Relaxed point defects in CdIn4Sb4S (R3m)

Each is one defect in a periodic cell, named by the atoms that it adds and removes. Nearby atoms may have rearranged, and its site needn't be the most stable one. Unless it was free, the lattice is the bulk crystal's, which may come from another functional.

One Sb vacancy (Cd7In28S7Sb27, charge -4, atomic moments summing to 0.5 μB), relaxed in r2SCAN+rVV10:
69
Lattice="-9.0944 -7.876 0 2.2736 -11.814 0 0 -2.6253 18.3531" pbc="T T T"
Cd -6.82 -19.686 0.011
Cd -4.545 -15.762 0.026
Cd -6.819 -11.82 0.018
Cd -2.28 -11.808 0.006
Cd -4.543 -7.874 0.007
Cd 0 -7.902 0.032
Cd -2.282 -3.942 0.012
S -6.806 -9.192 0.746
S -6.814 -17.077 0.785
S -4.55 -13.131 0.784
S -0.011 -13.133 0.752
S -2.273 -9.203 0.774
S -4.539 -5.258 0.777
S 0.003 -5.263 0.766
In -6.839 -17.145 3.337
In -4.561 -13.131 3.338
In 0.016 -13.094 3.296
In -2.254 -9.236 3.334
In -6.872 -9.143 3.287
In -4.618 -5.281 3.333
In -0.003 -5.228 3.311
Sb -2.279 -6.578 4.244
Sb -6.834 -14.483 4.266
Sb -2.259 -14.461 4.268
Sb -4.581 -10.497 4.271
Sb -0.002 -2.623 4.305
Sb -0.003 -10.534 4.408
Sb -6.844 -6.594 4.419
In -2.23 -6.544 7.122
In -2.308 -14.498 7.17
In -6.863 -14.447 7.164
In -4.541 -10.49 7.174
In 0.029 -1.838 7.203
In -5.194 -18.867 7.406
In 0.652 -10.99 7.386
Sb -2.16 -11.785 7.934
Sb -6.969 -11.722 7.932
Sb -0.008 -8.104 7.95
Sb -4.637 -7.783 7.945
Sb -2.09 -3.813 7.926
Sb -4.604 -15.965 7.957
In -6.814 -19.577 10.051
In -4.62 -15.736 10.78
In -2.221 -11.854 10.761
In -6.82 -11.701 10.763
In -4.549 -7.899 10.772
In 0.064 -7.85 10.77
In -2.284 -3.85 10.756
Sb -6.817 -17.188 11.741
Sb -2.267 -17.044 11.726
Sb -4.554 -13.096 11.742
Sb 0.182 -13.022 11.678
Sb -2.235 -9.199 11.742
Sb -6.946 -9.057 11.69
Sb 0.01 -5.216 11.742
In 0.022 -13.101 14.508
In -6.822 -9.164 14.516
In -6.814 -17.058 14.56
In -2.268 -17.045 14.554
In -4.539 -13.11 14.57
In -2.255 -9.185 14.565
In 0.011 -5.232 14.568
Sb -4.528 -18.376 15.586
Sb -6.804 -14.443 15.578
Sb -2.241 -14.425 15.561
Sb -4.541 -10.486 15.564
Sb 0.023 -10.507 15.594
Sb -2.258 -6.562 15.572
Sb 0.015 -2.611 15.571

One In vacancy (Cd7In27S7Sb28, charge -3), relaxed in r2SCAN+rVV10:
69
Lattice="-9.0944 -7.876 0 2.2736 -11.814 0 0 -2.6253 18.3531" pbc="T T T"
Cd -6.822 -19.533 0.111
Cd -4.687 -15.819 0.117
Cd -6.819 -11.794 0.099
Cd -2.283 -11.824 0.096
Cd -4.543 -7.882 0.105
Cd 0.118 -7.943 0.113
Cd -2.278 -3.938 0.122
S -4.567 -13.127 0.802
S 0.001 -13.116 0.796
S -6.819 -9.164 0.805
S -2.262 -9.211 0.799
S -4.559 -5.262 0.798
S 0.017 -5.256 0.8
S -6.829 -17.058 0.892
In -4.744 -13.198 3.368
In 0.003 -12.952 3.357
In -2.135 -9.309 3.362
In -6.825 -8.989 3.37
In -4.674 -5.312 3.361
In 0.14 -5.337 3.365
Sb -4.935 -18.111 4.043
Sb -6.827 -14.955 4.043
Sb 0.428 -10.261 4.026
Sb -2.272 -14.41 4.158
Sb -4.564 -10.504 4.175
Sb -2.282 -6.602 4.158
Sb 0.011 -2.646 4.169
In -4.553 -18.363 6.828
In -6.823 -14.426 6.816
In -0.001 -10.492 6.809
In -2.304 -14.442 6.984
In -4.557 -10.501 6.999
In -2.247 -6.586 6.982
In 0.001 -2.592 6.99
Sb -2.236 -11.803 7.946
Sb -4.567 -7.859 7.946
Sb -6.818 -19.652 7.951
Sb -4.576 -15.768 7.959
Sb -6.826 -11.849 7.962
Sb 0.05 -7.902 7.954
Sb -2.27 -3.948 7.966
In -6.821 -19.679 10.773
In -4.555 -15.75 10.78
In -6.826 -11.824 10.79
In -2.264 -11.797 10.777
In -4.565 -7.867 10.778
In 0.004 -7.877 10.776
In -2.279 -3.936 10.793
Sb -6.814 -17.07 11.812
Sb -2.272 -17.07 11.806
Sb -4.53 -13.13 11.788
Sb 0.01 -13.128 11.798
Sb -6.821 -9.201 11.794
Sb -2.272 -9.182 11.792
Sb 0.002 -5.264 11.804
In -4.546 -13.12 14.638
In 0.007 -13.114 14.647
In -6.832 -9.181 14.647
In -2.28 -9.183 14.644
In -6.825 -17.069 14.659
In -2.276 -17.064 14.655
In -0.005 -5.246 14.653
Sb -6.811 -14.442 15.64
Sb -2.264 -14.442 15.638
Sb -4.543 -10.507 15.644
Sb -4.537 -18.383 15.657
Sb -0.004 -10.503 15.651
Sb -2.267 -6.57 15.659
Sb 0.006 -2.636 15.652

One In vacancy (Cd7In27S7Sb28, charge -2, atomic moments summing to 0.5 μB), relaxed in r2SCAN+rVV10:
69
Lattice="-9.0944 -7.876 0 2.2736 -11.814 0 0 -2.6253 18.3531" pbc="T T T"
Cd -6.822 -19.509 0.086
Cd -4.7 -15.842 0.089
Cd -6.822 -11.785 0.085
Cd -2.291 -11.821 0.076
Cd 0.126 -7.959 0.09
Cd -4.538 -7.884 0.089
Cd -2.283 -3.94 0.105
S -4.576 -13.14 0.785
S 0.002 -13.106 0.784
S -6.818 -9.152 0.798
S -2.266 -9.22 0.796
S -4.56 -5.266 0.794
S 0.015 -5.254 0.787
S -6.835 -17.054 0.92
In -4.697 -13.233 3.323
In 0.055 -12.953 3.317
In -2.129 -9.326 3.342
In -6.811 -8.976 3.34
In 0.07 -5.359 3.326
In -4.692 -5.31 3.339
Sb -4.98 -18.078 4.06
Sb -6.863 -14.928 4.079
Sb 0.46 -10.213 4.056
Sb -2.241 -14.396 4.168
Sb -4.576 -10.522 4.177
Sb -2.325 -6.619 4.172
Sb 0.04 -2.643 4.186
In -4.544 -18.363 6.835
In 0.014 -10.478 6.839
In -6.828 -14.461 6.869
In -2.296 -14.442 6.995
In -4.552 -10.504 7.003
In -2.247 -6.588 6.996
In -0.003 -2.59 7.009
Sb -2.232 -11.8 7.939
Sb -6.808 -19.647 7.964
Sb -4.564 -15.773 7.975
Sb -6.826 -11.854 7.952
Sb -4.568 -7.863 7.952
Sb 0.036 -7.901 7.992
Sb -2.271 -3.952 7.976
In -6.819 -19.678 10.791
In -4.55 -15.749 10.8
In -6.825 -11.831 10.789
In -2.258 -11.791 10.777
In -4.564 -7.869 10.786
In 0.002 -7.873 10.814
In -2.278 -3.936 10.805
Sb -6.811 -17.067 11.819
Sb -2.27 -17.073 11.808
Sb -4.526 -13.125 11.78
Sb 0.009 -13.127 11.795
Sb -6.82 -9.206 11.787
Sb -2.276 -9.183 11.799
Sb 0.003 -5.256 11.813
In -4.545 -13.118 14.63
In 0.005 -13.114 14.644
In -6.83 -9.186 14.639
In -2.284 -9.184 14.648
In -6.824 -17.069 14.664
In -2.276 -17.064 14.655
In -0.004 -5.246 14.661
Sb -4.538 -18.387 15.643
Sb -6.808 -14.44 15.633
Sb -2.267 -14.443 15.626
Sb -4.545 -10.509 15.636
Sb -0.006 -10.503 15.642
Sb 0.005 -2.632 15.642
Sb -2.269 -6.57 15.651

One interstitial S atom (Cd7In28S8Sb28, charge -2), loosely relaxed in r2SCAN+rVV10:
71
Lattice="-9.0944 -7.876 0 2.2736 -11.814 0 0 -2.6253 18.3531" pbc="T T T"
Cd -6.461 -19.293 0.029
Cd -7.325 -11.73 0.013
Cd -4.396 -8.362 0.03
Cd 0.019 -7.86 -0.002
S -2.248 -14.405 0.745
S -5.173 -12.827 0.742
S -6.819 -9.213 0.74
S -4.595 -5.938 0.731
S -6.696 -16.779 0.761
S 0.636 -12.772 0.76
S -2.077 -9.418 0.753
S -0.312 -5.286 0.756
In -4.673 -13.063 3.131
In 0.104 -13.06 3.142
In -4.573 -5.367 3.119
In -6.833 -9.189 3.243
In -2.234 -9.221 3.249
In -6.829 -17.001 3.256
In -0.069 -5.268 3.253
Sb -2.278 -14.44 3.803
Sb -4.535 -10.492 4.207
Sb -6.85 -6.569 4.209
Sb -2.305 -6.604 4.232
Sb 0.007 -2.655 4.218
Sb -6.856 -14.409 4.254
Sb 0.039 -10.502 4.256
In -2.289 -14.442 6.675
In -4.575 -18.365 7.03
In -4.529 -10.505 7.031
In -2.28 -6.557 7.047
In -0.006 -2.655 7.039
In -6.84 -14.463 7.07
In -0.024 -10.498 7.075
Sb -4.487 -15.73 7.938
Sb -2.338 -3.91 7.934
Sb -6.82 -19.714 8.004
Sb -2.275 -11.909 7.952
Sb -6.807 -11.829 8.016
Sb -4.556 -7.884 7.994
Sb -0.018 -7.883 8.051
In -6.808 -19.685 10.827
In -4.533 -15.752 10.766
In -6.817 -11.816 10.844
In -2.286 -11.841 10.784
In -4.54 -7.865 10.816
In -2.297 -3.917 10.76
In -0.014 -7.861 10.873
Sb -6.799 -17.057 11.771
Sb -2.261 -17.062 11.78
Sb -4.538 -13.163 11.798
Sb 0.013 -13.128 11.772
Sb -6.794 -9.19 11.802
Sb -2.278 -9.227 11.777
Sb -0.027 -5.223 11.788
In -6.803 -17.041 14.612
In -2.265 -17.05 14.623
In -4.558 -13.135 14.639
In 0.012 -13.119 14.607
In -6.793 -9.187 14.637
In -2.28 -9.191 14.613
In -0.01 -5.206 14.632
Sb -4.534 -18.372 15.58
Sb -6.855 -14.429 15.593
Sb -2.246 -14.432 15.586
Sb -4.518 -10.541 15.609
Sb 0.02 -10.497 15.565
Sb -2.263 -6.578 15.577
Sb 0.033 -2.586 15.609
Cd -4.543 -17.863 18.319
Cd -1.72 -14.643 18.312
Cd -2.745 -6.857 18.312

One interstitial Sb atom (Cd7In28S7Sb29, charge +1), relaxed in r2SCAN+rVV10:
71
Lattice="-9.0944 -7.876 0 2.2736 -11.814 0 0 -2.6253 18.3531" pbc="T T T"
Cd -2.056 -11.644 -0.002
Cd -4.572 -14.556 0.481
S -7.244 -17.34 0.678
S -4.14 -5.534 0.702
S -0.063 -13.257 0.773
S -2.22 -9.167 0.829
S -6.897 -9.118 0.771
S 0.097 -5.242 0.772
S -4.505 -12.221 0.989
In -6.892 -17.106 3.165
In -4.497 -5.302 3.183
In -0.028 -13.142 3.29
In -6.871 -9.171 3.28
In -2.273 -9.164 3.341
In 0.007 -5.225 3.286
In -4.55 -12.927 3.477
Sb -6.797 -14.473 4.11
Sb -2.31 -14.487 4.142
Sb -6.829 -6.53 4.129
Sb -0.014 -10.53 4.24
Sb -0.017 -2.627 4.245
Sb -2.237 -6.549 4.265
Sb -4.571 -10.342 4.388
In -4.558 -18.381 6.977
In -6.81 -14.506 6.964
In -2.293 -14.492 6.993
In -0.009 -10.536 7.066
In -2.249 -6.578 7.089
In -0.012 -2.648 7.08
In -4.557 -10.459 7.194
Sb -6.802 -19.712 7.992
Sb -4.545 -15.796 8.007
Sb -6.822 -11.893 7.953
Sb -2.275 -11.877 7.982
Sb 0.033 -7.921 8.012
Sb -4.552 -7.828 8.047
Sb -2.288 -3.96 8.029
In -6.816 -19.731 10.819
In -4.55 -15.82 10.845
In -6.826 -11.914 10.769
In -2.273 -11.885 10.807
In 0.039 -7.954 10.846
In -4.546 -7.873 10.863
In -2.311 -3.998 10.862
Sb -6.806 -9.289 11.693
Sb -2.268 -9.256 11.735
Sb -0.001 -5.324 11.749
Sb -4.541 -13.198 11.77
Sb 0.014 -13.183 11.779
Sb -6.787 -17.149 11.871
Sb -2.294 -17.113 11.911
In -6.826 -9.373 14.487
In 0.003 -13.255 14.595
In -4.55 -13.216 14.589
In -2.291 -9.287 14.551
In 0.019 -5.347 14.554
In -6.878 -17.173 14.718
In -2.228 -17.161 14.757
Sb -4.548 -18.608 15.601
Sb -6.802 -14.53 15.586
Sb -2.279 -14.52 15.613
Sb -4.542 -10.609 15.559
Sb -0.057 -10.635 15.573
Sb -2.203 -6.692 15.568
Sb 0.013 -2.751 15.562
Sb -4.572 -19.777 18.293
Cd -6.961 -14.214 18.324
Cd -4.459 -10.721 18.324
Cd -0.134 -10.425 18.326
Cd -2.102 -6.636 18.325
Cd -0.172 -2.848 18.325

One interstitial Sb atom (Cd7In28S7Sb29, charge +3), relaxed in r2SCAN+rVV10:
71
Lattice="-9.0944 -7.876 0 2.2736 -11.814 0 0 -2.6253 18.3531" pbc="T T T"
Cd -6.848 -11.789 0.134
Cd -2.246 -11.848 0.089
Cd 2.23 -11.832 0.125
Cd -4.549 -7.877 0.086
Cd -2.254 -3.891 0.126
Cd -4.508 -15.73 0.166
Cd -0.012 -7.919 0.185
S -6.84 -9.167 0.747
S -2.283 -9.238 0.75
S -4.511 -5.235 0.749
S -6.849 -17.102 0.773
S -4.514 -13.132 0.763
S -0.001 -13.124 0.797
S -0.005 -5.215 0.765
In -6.844 -17.074 3.296
In -4.545 -13.116 3.285
In -0.021 -13.111 3.33
In -6.828 -9.168 3.276
In -2.3 -9.215 3.277
In -4.548 -5.249 3.277
In -0.006 -5.225 3.292
Sb -2.283 -14.454 4.212
Sb -6.818 -14.444 4.191
Sb -4.565 -10.508 4.234
Sb -0.014 -10.497 4.241
Sb -6.821 -6.56 4.211
Sb -2.266 -6.586 4.172
Sb 0.005 -2.612 4.201
In -4.57 -18.371 7.037
In -6.819 -14.443 7.016
In -2.328 -14.419 7.026
In -2.28 -6.6 6.99
In 0.025 -2.593 7.013
In -4.562 -10.495 7.067
In -0.011 -10.486 7.059
Sb -2.276 -3.942 7.846
Sb -6.835 -19.694 8.013
Sb -4.552 -15.769 8.019
Sb -6.833 -11.835 7.988
Sb -2.267 -11.819 8.004
Sb -4.555 -7.865 7.986
Sb 0.008 -7.861 7.997
In -2.275 -3.941 10.624
In -6.842 -19.704 10.823
In -4.567 -15.775 10.835
In -2.292 -11.864 10.81
In -6.827 -11.758 10.793
In -4.495 -7.878 10.792
In 0.002 -7.863 10.807
Sb -4.581 -13.141 11.75
Sb -6.84 -17.09 11.803
Sb -6.796 -9.151 11.752
Sb -2.239 -9.227 11.753
Sb 0.01 -5.239 11.832
Sb -2.253 -17.077 11.851
Sb -0.002 -13.153 11.894
Sb -2.255 -3.951 13.9
In -4.41 -13.009 14.527
In -6.831 -9.334 14.536
In -2.378 -9.068 14.53
In -6.832 -17.057 14.602
In -2.676 -17.26 14.726
In 0.346 -5.473 14.728
In 0.005 -12.723 14.778
Sb -2.236 -14.502 15.594
Sb -2.306 -6.456 15.628
Sb -0.057 -2.697 15.625
Sb -6.458 -14.516 15.722
Sb -4.519 -10.462 15.654
Sb -4.821 -18.626 15.76
Sb -0.079 -10.171 15.774

One interstitial Sb atom (Cd7In28S7Sb29, charge -1), loosely relaxed in r2SCAN+rVV10:
71
Lattice="-9.0944 -7.876 0 2.2736 -11.814 0 0 -2.6253 18.3531" pbc="T T T"
Cd -4.718 -7.828 0.002
S -4.147 -12.939 0.735
S -6.777 -9.142 0.743
S -6.166 -15.369 0.809
S 0.071 -13.105 0.776
Sb 1.482 -9.474 0.837
S -2.587 -9.186 0.813
S -0.216 -5.299 0.769
S -4.373 -5.228 0.777
In -4.535 -13.172 3.188
In -6.832 -9.168 3.209
In -0.013 -13.153 3.289
In -2.359 -9.231 3.322
In -4.605 -5.251 3.283
In -0.04 -5.307 3.273
In -7.029 -17.195 3.514
Sb -6.82 -14.487 4.178
Sb -2.286 -14.467 4.242
Sb -4.625 -10.572 4.223
Sb -6.867 -6.58 4.235
Sb -2.322 -6.597 4.23
Sb 0.016 -2.663 4.165
Sb -0.19 -10.626 4.447
In -4.56 -18.375 7.046
In -6.855 -14.415 6.984
In -4.603 -10.531 7.037
In -2.303 -6.58 7.049
In -0.005 -2.633 6.989
In -2.305 -14.468 7.067
In -0.136 -10.572 7.235
Sb -6.835 -19.716 7.984
Sb -4.597 -15.757 8.006
Sb -6.855 -11.837 8.042
Sb -4.566 -7.909 7.999
Sb -0.008 -7.894 7.989
Sb -2.26 -3.949 7.984
Sb -2.398 -11.894 8.136
In -6.813 -19.712 10.796
In -4.566 -15.74 10.828
In -4.551 -7.878 10.812
In 0.007 -7.898 10.8
In -2.213 -3.924 10.807
In -2.338 -11.869 10.948
In -6.812 -11.827 10.863
Sb -2.232 -17.045 11.688
Sb -6.812 -17.103 11.772
Sb 0.023 -13.132 11.796
Sb -6.807 -9.199 11.783
Sb -2.272 -9.201 11.759
Sb 0.027 -5.301 11.799
Sb -4.591 -13.179 11.932
In -2.198 -17.025 14.491
In -6.767 -17.016 14.596
In 0.077 -13.063 14.622
In -6.76 -9.2 14.602
In -2.22 -9.166 14.572
In 0.026 -5.279 14.625
In -4.495 -13.137 14.779
Sb -4.434 -18.359 15.461
Sb 0.063 -2.659 15.523
Sb -2.149 -14.442 15.571
Sb -4.475 -10.474 15.591
Sb 0.043 -10.446 15.592
Sb -2.257 -6.558 15.569
Sb -6.792 -14.453 15.698
Cd -3.862 -18.07 18.151
Cd -6.79 -15.704 18.158
Cd -2.053 -14.3 18.339
Cd -8.926 -10.667 18.291
Cd -0.596 -10.391 18.338
Cd -2.255 -6.458 18.347

One interstitial Sb atom (Cd7In28S7Sb29, charge -3), relaxed in r2SCAN+rVV10:
71
Lattice="-9.0944 -7.876 0 2.2736 -11.814 0 0 -2.6253 18.3531" pbc="T T T"
Cd -2.543 -4.459 0.019
Sb -2.254 -14.413 0.453
S -4.481 -6.105 0.75
S -6.792 -16.811 0.808
S -5.297 -12.841 0.775
S 0.696 -12.638 0.782
S -2.053 -9.331 0.804
S -6.822 -9.224 0.777
S -0.217 -5.343 0.81
In -4.726 -13.049 3.15
In 0.162 -13.013 3.148
In -4.571 -5.45 3.104
In -6.86 -17.003 3.317
Sb -2.268 -14.449 3.301
In -6.829 -9.193 3.288
In -2.233 -9.199 3.31
In -0.056 -5.28 3.319
Sb -4.527 -10.491 4.243
Sb -6.865 -6.564 4.234
Sb -6.852 -14.422 4.333
Sb 0.017 -10.498 4.332
Sb -2.303 -6.588 4.302
Sb 0.008 -2.659 4.259
In -2.302 -14.439 6.383
In -4.582 -18.32 7.066
In -4.482 -10.498 7.082
In -2.279 -6.491 7.118
In -0.04 -2.674 7.093
In -6.795 -14.495 7.157
In -0.076 -10.503 7.159
Sb -6.82 -19.704 7.993
Sb -4.404 -15.696 7.978
Sb -2.284 -11.995 7.964
Sb -6.797 -11.821 7.997
Sb -4.561 -7.863 8.002
Sb -2.414 -3.845 7.971
Sb -0.029 -7.869 8.067
In -6.801 -19.681 10.809
In -4.543 -15.774 10.783
In -6.81 -11.816 10.816
In -2.294 -11.811 10.768
In -4.542 -7.825 10.824
In -2.296 -3.923 10.783
In -0.032 -7.844 10.878
Sb 0.013 -13.11 11.737
Sb -6.828 -17.056 11.757
Sb -4.537 -13.164 11.772
Sb -6.787 -9.19 11.774
Sb -2.292 -9.213 11.776
Sb -0.013 -5.208 11.796
Sb -2.266 -17.047 11.856
In -6.829 -17.048 14.58
In -4.548 -13.137 14.598
In 0.035 -13.113 14.554
In -6.799 -9.188 14.601
In -2.289 -9.195 14.596
In -0.005 -5.23 14.631
In -2.266 -17.054 14.72
Sb -4.588 -18.385 15.569
Sb -6.838 -14.437 15.583
Sb -2.22 -14.381 15.567
Sb -4.529 -10.551 15.592
Sb 0.007 -10.506 15.556
Sb -2.237 -6.612 15.599
Sb 0.04 -2.594 15.59
Cd -6.376 -21.91 18.349
Cd -4.832 -17.934 18.338
Cd -1.633 -14.386 18.321
Cd -7.352 -14.304 18.338
Cd -4.417 -11.107 18.346
Cd 0.012 -10.49 18.33

One interstitial Sb atom (Cd7In28S7Sb29, charge +2, atomic moments summing to 0.5 μB), relaxed in r2SCAN+rVV10:
71
Lattice="-9.0944 -7.876 0 2.2736 -11.814 0 0 -2.6253 18.3531" pbc="T T T"
Cd -4.534 -15.757 0.129
Cd -6.826 -11.804 0.129
Cd -2.272 -11.847 0.088
Cd 2.237 -11.838 0.142
Cd -4.546 -7.881 0.061
Cd -0.012 -7.897 0.139
Cd -2.26 -3.902 0.166
S -2.278 -9.216 0.74
S -6.863 -17.101 0.771
S -4.517 -13.166 0.777
S -0.011 -13.127 0.787
S -6.827 -9.177 0.755
S -4.53 -5.246 0.756
S 0.005 -5.208 0.772
In -6.853 -17.065 3.289
In -4.536 -13.124 3.295
In -0.029 -13.112 3.317
In -6.838 -9.173 3.283
In -2.295 -9.182 3.265
In -4.557 -5.247 3.283
In -0.007 -5.215 3.295
Sb -2.276 -14.458 4.243
Sb -6.822 -14.438 4.182
Sb -4.556 -10.5 4.198
Sb -0.024 -10.495 4.224
Sb -6.834 -6.557 4.203
Sb -2.27 -6.561 4.194
Sb -0.011 -2.607 4.224
In -4.568 -18.367 7.028
In -6.822 -14.435 7
In -4.548 -10.49 7.026
In -0.008 -10.494 7.043
In -2.282 -6.544 7.022
In -0.027 -2.613 7.045
In -2.281 -14.444 7.067
Sb -6.825 -11.817 7.939
Sb -6.827 -19.69 8
Sb -4.559 -15.756 7.994
Sb -2.271 -11.817 7.984
Sb -4.551 -7.867 7.958
Sb 0.004 -7.869 7.954
Sb -2.275 -3.946 8.046
In -6.801 -11.83 10.742
In -6.843 -19.699 10.812
In -4.54 -15.776 10.807
In -2.25 -11.831 10.792
In -4.55 -7.868 10.766
In 0.03 -7.873 10.758
In -2.259 -3.962 10.887
Sb -4.527 -13.137 11.722
Sb -6.815 -9.215 11.694
Sb -2.256 -9.184 11.687
Sb -6.816 -17.08 11.767
Sb 0.085 -5.296 11.804
Sb -2.303 -17.11 11.854
Sb 0.006 -13.109 11.87
Sb -2.21 -4.002 14.322
In -4.429 -12.982 14.504
In -6.822 -9.33 14.478
In -2.361 -9.079 14.468
In -6.824 -17.03 14.566
In -2.708 -17.252 14.713
In -0.011 -12.712 14.728
In 0.353 -5.511 14.681
Sb -2.277 -14.459 15.623
Sb -4.518 -10.428 15.624
Sb -4.862 -18.635 15.724
Sb -6.449 -14.494 15.715
Sb -0.065 -10.159 15.727
Sb -2.373 -6.527 15.697
Sb -0.024 -2.657 15.67

One interstitial Sb atom (Cd7In28S7Sb29, charge -2, atomic moments summing to 0.5 μB), relaxed in r2SCAN+rVV10:
71
Lattice="-9.0944 -7.876 0 2.2736 -11.814 0 0 -2.6253 18.3531" pbc="T T T"
Cd -4.804 -15.295 0.035
Cd -1.653 -11.778 0.016
Cd -2.56 -4.432 0.038
Sb -2.251 -14.407 0.711
S -6.825 -9.226 0.725
S -4.504 -6.088 0.745
S -6.789 -16.799 0.777
S -5.277 -12.815 0.762
S 0.694 -12.63 0.789
S -2.051 -9.321 0.774
S -0.222 -5.342 0.774
In -4.7 -13.052 3.135
In 0.121 -13.056 3.138
In -4.582 -5.417 3.098
In -6.843 -9.197 3.227
In -6.873 -17.012 3.278
In -2.237 -9.19 3.272
In -0.051 -5.287 3.277
Sb -2.286 -14.462 3.781
Sb -4.538 -10.478 4.194
Sb -6.878 -6.576 4.182
Sb 0.008 -2.669 4.209
Sb -6.85 -14.424 4.278
Sb 0.007 -10.511 4.276
Sb -2.303 -6.586 4.252
In -2.282 -14.443 6.737
In -4.577 -18.366 6.998
In -4.53 -10.484 7.018
In -0.001 -2.648 7.03
In -6.835 -14.448 7.089
In -0.015 -10.485 7.086
In -2.273 -6.559 7.056
Sb -4.496 -15.744 7.944
Sb -2.277 -11.884 7.942
Sb -2.319 -3.917 7.948
Sb -6.813 -19.71 7.994
Sb -6.799 -11.811 8.011
Sb -4.563 -7.866 7.987
Sb -0.01 -7.875 8.059
In -6.802 -19.686 10.815
In -4.525 -15.768 10.774
In -6.817 -11.797 10.84
In -2.293 -11.836 10.772
In -4.542 -7.839 10.812
In -2.308 -3.918 10.775
In -0.018 -7.851 10.878
Sb 0.011 -13.118 11.743
Sb -6.807 -17.06 11.755
Sb -2.26 -17.057 11.837
Sb -4.544 -13.166 11.773
Sb -6.786 -9.175 11.797
Sb -2.287 -9.221 11.753
Sb -0.024 -5.213 11.783
In -6.8 -17.054 14.587
In -4.546 -13.146 14.611
In 0.009 -13.126 14.574
In -6.791 -9.174 14.634
In -2.287 -9.183 14.584
In -0.023 -5.215 14.625
In -2.258 -17.056 14.703
Sb 0.014 -10.503 15.518
Sb -4.557 -18.372 15.619
Sb -6.853 -14.435 15.554
Sb -2.234 -14.411 15.612
Sb -4.517 -10.552 15.58
Sb -2.245 -6.604 15.62
Sb 0.034 -2.584 15.584
Cd -6.377 -21.907 18.341
Cd -7.354 -14.313 18.308
Cd -4.416 -11.094 18.334
Cd 0.016 -10.483 18.29

One interstitial In atom (Cd7In29S7Sb28, charge +3), relaxed in r2SCAN+rVV10:
71
Lattice="-9.0944 -7.876 0 2.2736 -11.814 0 0 -2.6253 18.3531" pbc="T T T"
Cd -2.539 -11.713 0.037
Cd -4.524 -15.776 0.1
Cd -6.843 -11.831 0.087
Cd -4.546 -7.883 0.118
Cd -0.002 -7.916 0.101
Cd -8.847 -7.789 0.06
Cd -2.256 -4.174 0.108
S 0.021 -13.212 0.735
S -6.789 -17.073 0.764
S -4.595 -13.152 0.779
S -6.77 -9.217 0.781
S -2.294 -9.187 0.762
S -4.555 -5.291 0.782
S 0.019 -5.315 0.779
In -6.807 -17.055 3.29
In -4.569 -13.105 3.305
In -6.822 -9.167 3.31
In -2.307 -9.181 3.293
In -0.01 -5.262 3.306
In -4.548 -5.241 3.311
In -0.009 -13.099 3.361
Sb -6.818 -14.446 4.219
Sb -2.286 -14.434 4.21
Sb -4.554 -10.501 4.234
Sb -0.002 -10.469 4.196
Sb -6.814 -6.559 4.232
Sb -2.278 -6.571 4.224
Sb 0.007 -2.635 4.196
In -6.827 -14.438 7.046
In -2.286 -14.432 7.045
In -0.014 -10.486 7.026
In -2.282 -6.557 7.05
In -0.011 -2.617 7.026
In -4.561 -18.366 7.057
In -4.557 -10.499 7.059
Sb -6.834 -19.692 7.972
Sb -4.547 -15.751 7.999
Sb -6.829 -11.819 7.98
Sb -2.269 -11.814 7.988
Sb -4.548 -7.879 7.985
Sb -0.002 -7.878 7.986
Sb -2.274 -3.936 7.979
In -6.839 -19.669 10.78
In -4.55 -15.765 10.811
In -6.81 -11.834 10.788
In -2.26 -11.789 10.798
In -4.573 -7.877 10.792
In 0.009 -7.867 10.795
In -2.269 -3.928 10.787
Sb -2.252 -17.074 11.739
Sb -4.517 -13.135 11.744
Sb -6.843 -9.207 11.726
Sb 0.007 -5.252 11.743
Sb -6.819 -17.069 11.766
Sb 0.009 -13.132 11.751
Sb -2.271 -9.167 11.761
In -2.371 -17.101 14.528
In -4.737 -12.972 14.521
In -0.002 -13.008 14.542
In -2.279 -9.387 14.538
In -6.69 -9.024 14.5
In 0.117 -5.309 14.533
In -6.812 -17.05 14.556
Sb -2.362 -14.397 15.535
Sb -8.999 -10.5 15.555
Sb -2.25 -6.587 15.607
Sb -4.585 -18.344 15.674
Sb -6.776 -14.488 15.659
Sb -4.586 -10.457 15.68
Sb 0.045 -10.453 15.675
In -0.012 -15.698 16.531
